Relaxed crystal structures

Zr6ZnN (P-1), relaxed in r2SCAN:
{"group": "P-1", "cell": {"a": 5.088, "b": 5.783, "c": 5.929, "alpha": 80.92, "beta": 66.72, "gamma": 89.62}, "sites": [["Zr", "2i", 0.1016, 0.6293, 0.7521], ["Zr", "2i", 0.2643, 0.1782, 0.4853], ["Zr", "2i", 0.4353, 0.7097, 0.1575], ["Zn", "1a", 0, 0, 0], ["N", "1h", 0.5, 0.5, 0.5]]}

Ti3N2 (C2/m), relaxed in r2SCAN:
{"group": "C2/m", "cell": {"a": 12.75, "b": 3.012, "c": 6.063, "beta": 104.9}, "sites": [["Ti", "2a", 0, 0, 0], ["Ti", "2c", 0, 0, 0.5], ["Ti", "4i", 0.3288, 0, 0.6796], ["Ti", "4i", 0.3363, 0, 0.1508], ["N", "4i", 0.1687, 0, 0.0869], ["N", "4i", 0.4949, 0, 0.7437]]}

Zr6ZnN (R-3), relaxed in r2SCAN:
{"group": "R-3", "cell": {"a": 8.461, "c": 7.68}, "sites": [["Zr", "18f", 0.1589, 0.4214, 0.0028], ["Zn", "3a", 0, 0, 0], ["N", "3b", 0, 0, 0.5]]}
